Relaxed surfaces of MoB (Pmma)

Miller indices refer to the conventional cell with roughly a = 3.1 Å, b = 3.1 Å, c = 4.7 Å. A slab's termination, or an adsorbate's site, needn't be the most stable one. Unless it was free, the lattice is the bulk crystal's, which may come from another functional.

A (001) slab (4 B and 4 Mo atoms), relaxed in r2SCAN with the first 4 atoms held:
8
Lattice="2.9519 0 0 0 3.1155 0 0 0 22.0533" pbc="T T F"
Mo 0.738 0 6.135
B 2.214 1.558 6.785
B 0.738 1.558 7.79
Mo 2.214 0 8.577
Mo 0.738 0 10.966
B 2.214 1.558 11.756
B 0.738 1.558 12.76
Mo 2.214 0 13.41

A (001) slab with CO added as an adsorbate (16 B, 1 C, 16 Mo and 1 O atoms), relaxed in r2SCAN with the first 16 atoms held:
34
Lattice="0 6.231 0 -5.9037 -3.1155 0 0 0 22.0533" pbc="T T F"
Mo -5.166 0 6.135
Mo -2.214 0 6.135
Mo -5.166 3.115 6.135
Mo -2.214 3.115 6.135
B -3.69 -1.558 6.785
B -3.69 1.558 6.785
B -0.738 1.558 6.785
B -0.738 4.673 6.785
B -5.166 -1.558 7.79
B -5.166 1.558 7.79
B -2.214 1.558 7.79
B -2.214 4.673 7.79
Mo -3.69 0 8.577
Mo -0.738 0 8.577
Mo -3.69 3.115 8.577
Mo -0.738 3.115 8.577
Mo -4.707 0.038 10.959
Mo -1.761 0.007 10.966
Mo -4.707 3.078 10.959
Mo -1.761 3.108 10.966
B -3.21 -1.558 11.678
B -0.336 1.558 11.717
B -3.247 1.558 11.793
B -0.294 4.673 11.793
B -4.723 -1.558 12.55
B -4.72 1.558 12.8
B -1.822 1.558 12.822
B -1.743 4.673 12.758
Mo -0.273 0.091 13.448
Mo -0.273 3.025 13.448
Mo -3.28 -0.099 13.457
Mo -3.28 3.214 13.457
C -4.898 -1.558 14.433
O -3.728 -1.558 15.079
